Relaxed structures: Zn0.25Cd0.75Se/Cd0.75Mg0.25Se on InP(001)

Each layer is strained to the substrate's lattice, and an alloy is one quasirandom cell.

A superlattice of the two layers (Cd36Mg5Se48Zn7), relaxed in r2SCAN:
96
Lattice="8.3226 0 0 0 8.3226 0 0 0 37.4419" pbc="T T T"
Cd 0.066 4.169 0.777
Cd 4.087 4.166 0.794
Zn 0.071 8.321 0.808
Cd 4.106 8.315 0.794
Se 6.357 8.307 2.171
Se 6.24 4.179 2.278
Se 1.982 8.312 2.387
Se 2.072 4.169 2.494
Zn 2.054 2.056 3.787
Cd 6.249 2.052 3.794
Zn 2.056 6.262 3.825
Cd 6.253 6.275 3.845
Se 4.041 2.066 5.234
Se 0.106 2.077 5.263
Se 0.119 6.242 5.318
Se 4.033 6.249 5.286
Cd 0.061 0.022 6.896
Cd 4.096 0.02 6.889
Cd 0.053 4.135 6.901
Cd 4.087 4.134 6.891
Se 6.241 0.001 8.412
Se 6.239 4.161 8.439
Se 2.078 0.109 8.576
Se 2.063 4.036 8.603
Cd 2.059 6.248 10.037
Cd 6.285 6.259 10.047
Zn 2.057 2.053 10.061
Cd 6.277 2.065 10.055
Se 4.047 2.075 11.478
Se 0.126 1.965 11.59
Se 4.161 6.239 11.591
Se 0.024 6.358 11.701
Zn 0.079 0.029 13.142
Cd 4.09 0.03 13.143
Cd 0.072 4.13 13.112
Cd 4.066 4.122 13.131
Se 6.353 0.035 14.497
Se 6.235 4.144 14.592
Se 1.979 0.01 14.748
Se 2.063 4.156 14.844
Cd 6.243 6.279 16.113
Zn 2.055 2.061 16.164
Cd 6.243 2.06 16.17
Zn 2.055 6.266 16.15
Se 0.101 2.078 17.642
Se 4.039 2.119 17.621
Se 0.09 6.249 17.614
Se 4.05 6.213 17.593
Cd 0.031 4.172 19.24
Mg 4.113 4.174 19.153
Cd 0.037 8.316 19.24
Cd 4.12 8.319 19.18
Se 6.155 4.167 20.701
Se 2.159 4.172 20.793
Se 6.22 8.319 20.772
Se 2.1 8.315 20.865
Cd 2.118 2.104 22.424
Cd 6.2 2.102 22.363
Cd 2.116 6.222 22.448
Cd 6.202 6.222 22.374
Se 8.301 2.088 23.951
Se 8.295 6.236 23.974
Se 4.18 2.085 24.067
Se 4.186 6.239 24.085
Mg 4.179 0.007 25.555
Cd 8.3 0.009 25.582
Mg 4.18 4.156 25.557
Cd 8.299 4.153 25.587
Se 2.142 0.005 27.095
Se 6.175 4.099 27.142
Se 2.141 4.16 27.083
Se 6.173 0.056 27.151
Cd 2.123 2.089 28.721
Mg 6.222 2.084 28.707
Cd 2.112 6.238 28.705
Cd 6.209 6.234 28.691
Se 8.275 2.09 30.213
Se 4.234 2.155 30.313
Se 8.318 6.234 30.262
Se 4.166 6.177 30.364
Cd 8.313 0.017 31.838
Cd 4.186 0.02 31.861
Mg 4.18 4.149 31.92
Cd 8.309 4.145 31.874
Se 2.076 0.01 33.428
Se 2.113 4.154 33.428
Se 6.263 0.003 33.486
Se 6.217 4.158 33.483
Cd 2.054 6.25 35.034
Cd 2.055 2.075 35.052
Cd 6.29 2.074 35.112
Cd 6.291 6.248 35.107
Se 4.144 2.083 36.639
Se 4.14 6.238 36.623
Se 0.046 6.36 36.743
Se 0.042 1.966 36.758
